Relaxed structures from a DFT study of the aqueous cleavage of the Si-N bond of Si(NH2)3-N(SiH3)2 (a cluster model of silicon nitride) by NH2O⁻; 3 further explicit waters

They can include metastable forms and fragments. Learned potentials proposed many of the starting structures.

The reactants' complex (20 H, 5 N, 4 O and 3 Si atoms, charge -1, singlet), relaxed in B3LYP-D4 in a continuum of water:
32
pbc="F F F"
N -0.513 -2.513 -0.577
Si 0.189 -1.222 0.31
N -0.65 0.248 0.611
N 1.545 -0.752 -0.651
N 0.52 -1.892 1.891
Si 0.657 -0.818 3.254
Si 0.87 -3.594 2.005
O -1.236 2.162 -1.571
N -0.463 3.339 -1.314
O -3.026 2.71 -3.321
O 1.025 2.624 0.872
O 0.313 0.538 -2.948
H -1.326 -3.005 -0.21
H -0.573 -2.442 -1.591
H -0.881 0.864 -0.188
H -1.44 0.221 1.254
H 2.167 -1.493 -0.974
H 2.105 0.032 -0.316
H -0.65 -0.223 3.633
H 1.164 -1.585 4.418
H 1.602 0.294 2.979
H 1.413 -3.877 3.356
H -0.34 -4.435 1.817
H 1.881 -4.01 1
H -1.121 4.11 -1.154
H 0.024 3.59 -2.184
H -2.295 2.484 -2.63
H -2.577 2.686 -4.178
H 0.54 2.977 0.062
H 0.576 1.763 1.012
H 0.789 0.053 -2.236
H -0.288 1.166 -2.433

The products' complex (20 H, 5 N, 4 O and 3 Si atoms, charge -1, singlet), relaxed in B3LYP-D4 in a continuum of water:
32
pbc="F F F"
N 1.197 0.962 0.63
Si 1.631 -0.202 -0.626
N 0.279 -0.894 -1.51
N 3.272 -0.722 -0.958
N -1.754 1.143 0.258
Si -2.695 -0.009 -0.623
Si -2.309 2.223 1.487
O 1.553 -1.584 0.588
N 0.33 -1.83 1.272
O -0.434 2.758 -1.907
O 1.761 1.182 -1.786
O 0.663 -4.239 2.479
H 1.432 0.732 1.593
H -0.732 0.948 0.35
H 0.136 -1.901 -1.512
H 0.013 -0.503 -2.408
H 3.936 -0.038 -1.309
H 3.729 -1.372 -0.324
H -2.513 0.075 -2.091
H -2.484 -1.414 -0.19
H -4.12 0.326 -0.337
H -3.593 2.84 1.069
H -2.537 1.571 2.807
H -1.292 3.286 1.687
H -0.427 -1.794 0.58
H 0.154 -1.038 1.9
H 0.384 2.191 -1.887
H 0.522 -3.338 2.038
H -1.008 2.339 -1.236
H 1.947 0.881 -2.686
H 1.545 -4.519 2.194
H 1.413 1.94 0.458

An intermediate (20 H, 5 N, 4 O and 3 Si atoms, charge -1, singlet), relaxed in B3LYP-D4 in a continuum of water:
32
pbc="F F F"
N -0.789 1.643 1.427
Si -0.116 0.272 0.431
N 0.529 1.407 -0.767
N -1.663 -0.565 0.202
N 0.908 -0.29 1.788
Si 1.221 -1.973 1.972
Si 1.458 0.896 2.915
O 0.566 -1.151 -0.634
N 1.877 -0.995 -1.187
O -1.132 2.204 -2.781
O -2.9 0.132 -2.192
O -0.875 -1.815 -2.824
H -1.195 2.423 0.909
H -1.457 1.387 2.154
H 1.34 1.019 -1.254
H 0.785 2.316 -0.382
H -1.626 -1.568 0.021
H -2.347 -0.391 0.936
H 1.639 -2.225 3.381
H 2.327 -2.516 1.134
H 0.019 -2.814 1.739
H 0.503 1.296 3.984
H 2.013 2.116 2.278
H 2.609 0.282 3.651
H 2.504 -1.555 -0.599
H 1.851 -1.487 -2.085
H -0.511 1.886 -2.044
H -0.648 2.038 -3.604
H -2.499 -0.072 -1.296
H -2.37 0.904 -2.498
H -1.646 -1.213 -2.782
H -0.374 -1.589 -1.995
